Relaxed structures from a DFT study of gaseous CoCl(OH); name: chloro(hydroxo)cobalt

They can include metastable forms and fragments. An ion may have rearranged or come apart. Learned potentials proposed many of the starting structures.

The neutral form of CoCl(OH) (1 Cl, 1 Co, 1 H and 1 O atoms, quartet), relaxed in ωB97X-D3(BJ):
4
pbc="F F F"
Co 0.386 -0.373 -0.18
Cl 2.118 -0.77 -1.309
O -1.029 0.152 0.693
H -1.476 0.991 0.797

The cation of CoCl(OH) (1 Cl, 1 Co, 1 H and 1 O atoms, charge +1, quintet), relaxed in ωB97X-D3(BJ):
4
pbc="F F F"
Co 0.463 -0.19 -0.279
Cl 2.094 -0.874 -1.268
O -0.888 0.372 0.538
H -1.669 0.692 1.009

The anion of CoCl(OH) (1 Cl, 1 Co, 1 H and 1 O atoms, charge -1, triplet), relaxed in ωB97X-D3(BJ):
4
pbc="F F F"
Co 0.318 -0.252 -0.296
Cl 2.161 -0.921 -1.263
O -1.296 0.231 0.46
H -1.183 0.941 1.098
